Relaxed structures: Cu4TiP2As2

One point defect at a time was put into Cu4TiP2As2: P vacancy (8-fold site); Ti vacancy; As-on-Ti antisite. The perfect cell has 36 atoms. Its lattice was held, and the atoms relaxed.

A neutral P vacancy (8-fold site) in Cu4TiP2As2 (P4/mmm), 36-atom cell, relaxed in PBEsol (VASP):
35
Lattice="0 7.0175 0 -7.0175 0 0 3.5088 -3.5088 11.606" pbc="T T T"
P -3.56 3.509 0
P -3.514 0 0.151
Cu 0 1.395 0.818
Cu 0 5.623 0.818
Cu -1.641 3.509 1.412
Cu -5.366 3.509 1.516
Cu -3.506 1.845 1.588
Cu -3.506 5.172 1.588
Cu -5.144 0 1.788
Cu -1.873 0 1.778
As -5.734 1.843 3.191
As -1.294 1.87 3.154
As -1.294 5.147 3.154
As -5.734 5.175 3.191
P -3.514 0 5.675
P -0.002 3.509 5.744
Ti -1.763 -1.747 5.788
Ti 1.753 -1.746 5.809
Ti -1.763 1.747 5.788
Ti 1.753 1.746 5.809
P -3.514 3.509 5.752
P -0.007 0 6.027
As -1.628 -2.215 8.412
As 1.633 -2.223 8.434
As -1.628 2.215 8.412
As 1.633 2.223 8.434
Cu -3.506 -1.626 9.789
Cu -3.506 1.625 9.789
Cu -1.648 0 9.918
Cu -0.002 -1.856 10.146
Cu 1.678 0 10.116
Cu -0.002 1.855 10.146
Cu -2.117 3.509 10.755
Cu 2.116 3.509 10.756
P -3.443 0 11.44

A neutral Ti vacancy in Cu4TiP2As2 (P4/mmm), 36-atom cell, relaxed in PBEsol (VASP):
35
Lattice="0 7.0175 0 -7.0175 0 0 3.5088 -3.5088 11.606" pbc="T T T"
P -3.373 3.805 0.001
P -3.373 6.727 0.001
Cu -6.359 1.757 1.091
Cu -3.739 1.757 1.122
Cu -1.521 0.371 1.272
Cu -1.521 3.143 1.272
Cu -5.09 -0.245 1.791
Cu -5.09 3.759 1.791
Cu -0.073 5.266 1.773
Cu -2.984 5.266 1.89
As -2.213 1.757 3.117
As -4.828 1.757 3.312
As -4.94 5.266 3.618
As -1.417 5.266 3.767
P -0.97 -0.145 5.408
P -0.97 3.66 5.408
Ti -2.609 1.757 5.597
P -4.464 0.113 6.143
P -4.464 3.402 6.143
Ti 0.925 -1.751 6.163
Ti -2.676 -1.751 6.347
As 2.12 1.757 7.927
As -1.609 1.757 8.112
As -1.356 -1.751 8.429
As 1.902 -1.751 8.53
Cu 0.324 1.757 9.618
Cu -3.387 1.757 9.781
Cu -1.529 0.123 9.954
Cu -1.529 3.392 9.954
Cu -3.226 -1.751 10.109
Cu 1.957 -0.018 10.236
Cu 1.957 3.533 10.236
Cu 0.143 -1.751 10.328
P -3.208 0.226 11.6
P -3.208 3.289 11.6

A neutral As-on-Ti antisite in Cu4TiP2As2 (P4/mmm), 36-atom cell, relaxed in PBEsol (VASP):
{"group": "I4/mmm", "cell": {"a": 7.018, "c": 23.212}, "sites": [["As", "2a", 0, 0, 0], ["As", "4e", 0, 0, 0.1141], ["As", "4e", 0, 0, 0.3896], ["As", "8g", 0, 0.5, 0.1101], ["Cu", "16n", 0, 0.2493, 0.3176], ["Cu", "16n", 0, 0.2528, 0.1837], ["P", "8f", 0.25, 0.25, 0.25], ["P", "8h", 0.2462, 0.2462, 0.5], ["Ti", "2b", 0, 0, 0.5], ["Ti", "4c", 0, 0.5, 0]]}
